Crystal record: Cs2Ag2HfSeS3 (P1)

This crystal was built from Cs2Ag2HfSe4 (C222; itself a constructed crystal) by replacing 75% of the Se by S in an ordered pattern.

The geometry is from HSE06 (420 eV cutoff). Values from r2SCAN, the machine-learned potential MACE-MPA-0 and PBEsol follow a separate relaxation.

Computing times, on virtual CPUs of a shared AMD EPYC server
Method | k-points | One run
HSE06 | 3×3×3 | 83 s on 2 CPUs
PBEsol | 5×5×4 | 1.9 min on 1 CPU
r2SCAN | 5×5×4 | 3.3 min on 1 CPU
MACE-MPA-0 | n/a | under 1 s on 1 CPU
One run is the wall time to compute the 9-atom cell from scratch, at fixed geometry with those k-points, plus any analysis of its bands, orbitals and charges, which differs between methods. Semilocal runs correct the energies, forces and stresses of HSE06 for a coarse k-mesh, and a single run's time leaves them out.

The formation energy's elemental references include the S8 molecule. The HSE06 k-mesh is coarse, which can put its gap about 0.05 eV off.

Band gap (eV): HSE06 gives 2.90, r2SCAN gives 2.45, PBEsol gives 2.03
Formation energy (eV/atom): HSE06 gives −1.176, r2SCAN gives −1.234, MACE-MPA-0 gives −1.055, PBEsol gives −1.063
Volume per atom (Å³): HSE06 gives 30.87, r2SCAN gives 30.17, MACE-MPA-0 gives 31.28, PBEsol gives 28.50
Bulk modulus (GPa): MACE-MPA-0 gives 23, PBEsol gives 26
Harmonic-mean electron mass (m_e): r2SCAN gives 0.370, PBEsol gives 0.333
Shear modulus (GPa): MACE-MPA-0 gives 13, PBEsol gives 15

In HSE06 the gap is indirect.

At 0 K, HSE06 finds no imaginary vibration at the zone centre.

The crystal is triclinic (P1). Its primitive cell in fractional coordinates:
a, b, c = 7.785, 7.773, 6.233 Å; α, β, γ = 89.93°, 89.56°, 132.55°
S 0.8176 0.6234 0.7769
S 0.182 0.3832 0.7817
S 0.6196 0.8187 0.218
Se 0.369 0.1615 0.2308
Ag 0.9963 0.0003 0.9918
Ag 0.5035 0.5069 0.5007
Cs 0.0033 0.5014 0.2674
Cs 0.5099 0.0038 0.7338
Hf 0.4987 0.5009 0.9989